Relaxed structures: In0.8125Ga0.1875As0.875Sb0.125/AlSb on InAs(001)

Each layer is strained to the substrate's lattice, and an alloy is one quasirandom cell.

A superlattice of the two layers (Al24As21Ga5In19Sb27), relaxed in r2SCAN:
96
Lattice="8.6069 0 0 0 8.6069 0 0 0 36.8128" pbc="T T T"
In 4.323 4.32 0.739
In 8.586 4.352 0.791
In 4.305 8.589 0.762
In 8.6 8.557 0.812
As 2.176 4.387 2.258
As 6.429 4.373 2.332
As 2.174 8.521 2.314
As 6.428 8.531 2.335
In 2.157 2.178 3.736
Ga 2.243 6.426 3.657
Ga 6.355 6.452 3.695
In 6.449 2.148 3.827
Sb 0.015 6.434 5.094
As 4.278 6.427 5.095
As 0.043 2.179 5.298
As 4.259 2.169 5.303
In 4.191 8.544 6.698
In 0.132 0.029 6.782
In 4.274 4.354 6.788
In 0.025 4.285 6.871
Sb 6.443 0.012 8.312
As 6.435 4.292 8.321
As 2.169 4.394 8.413
As 2.181 8.507 8.418
Ga 2.156 6.442 9.832
In 2.164 2.152 9.868
In 6.46 6.369 9.905
In 6.446 2.239 9.958
As 0.122 6.435 11.281
As 4.188 6.436 11.277
As 0.026 2.169 11.443
As 4.279 2.17 11.435
In 0.049 4.367 12.92
In 4.254 4.352 12.892
In 0.026 8.542 12.88
In 4.279 8.559 12.851
As 6.437 4.412 14.382
As 2.171 8.518 14.432
As 6.437 8.501 14.373
As 2.17 4.395 14.484
In 6.445 2.152 15.813
Ga 2.238 6.469 15.832
Ga 6.369 6.459 15.787
In 2.161 2.14 15.884
As 4.315 6.462 17.241
Sb 8.596 6.462 17.261
As 4.323 2.149 17.394
As 8.587 2.149 17.381
Al 4.311 4.331 18.63
Al 4.314 8.583 18.637
Al 8.596 0.086 18.735
Al 8.599 4.221 18.727
Sb 2.178 0.003 20.232
Sb 2.177 4.303 20.228
Sb 6.429 4.305 20.245
Sb 6.428 0.001 20.253
Al 2.181 2.154 21.794
Al 6.424 2.155 21.805
Al 2.153 6.456 21.787
Al 6.453 6.455 21.802
Sb 0.002 2.154 23.332
Sb 4.299 2.153 23.389
Sb 0.003 6.456 23.351
Sb 4.299 6.455 23.358
Al 0 0.005 24.907
Al 0.001 4.301 24.908
Al 4.301 4.313 24.929
Al 4.301 8.6 24.928
Sb 2.146 4.308 26.479
Sb 6.459 4.308 26.477
Sb 2.146 8.604 26.479
Sb 6.459 8.604 26.477
Al 2.15 2.153 28.033
Al 6.455 2.152 28.033
Al 2.148 6.455 28.045
Al 6.456 6.456 28.045
Sb 0 2.153 29.59
Sb 4.301 2.153 29.591
Sb -0.001 6.454 29.607
Sb 4.301 6.455 29.609
Al 0.002 0.007 31.155
Al 4.3 0.01 31.162
Al 0 4.297 31.159
Al 4.301 4.294 31.166
Sb 2.145 0.013 32.724
Sb 6.459 0.014 32.712
Sb 2.145 4.29 32.727
Sb 6.459 4.289 32.721
Al 6.47 2.147 34.305
Al 2.134 2.15 34.315
Al 2.149 6.456 34.268
Al 6.456 6.46 34.252
Sb 4.307 2.144 35.827
Sb 4.31 6.461 35.785
Sb 8.597 6.461 35.795
Sb 8.6 2.145 35.892
